Relaxed structures from a DFT study of gaseous CFClBrI; name: bromochlorofluoroiodomethane

They can include metastable forms and fragments. An ion may have rearranged or come apart. Learned potentials proposed many of the starting structures.

The neutral form of CFClBrI (1 Br, 1 C, 1 Cl, 1 F and 1 I atoms, singlet), relaxed in ωB97X-D3(BJ):
5
pbc="F F F"
C -0.094 0.05 -0.046
F -1.081 0.009 -0.96
Cl -0.676 0.911 1.366
Br 1.407 0.976 -0.819
I 0.444 -1.946 0.459

The cation of CFClBrI (1 Br, 1 C, 1 Cl, 1 F and 1 I atoms, charge +1, doublet), relaxed in ωB97X-D3(BJ):
5
pbc="F F F"
C -0.222 0.117 -0.02
F -1.145 0.059 -0.952
Cl -0.728 0.958 1.37
Br 1.478 0.705 -0.755
I 0.617 -1.84 0.356

The anion of CFClBrI (1 Br, 1 C, 1 Cl, 1 F and 1 I atoms, charge -1, doublet), relaxed in ωB97X-D3(BJ):
5
pbc="F F F"
C -0.102 0.148 -0.071
F -1.029 0.037 -1.044
Cl -0.842 1.027 1.284
Br 1.393 1.2 -0.795
I 0.58 -2.413 0.626
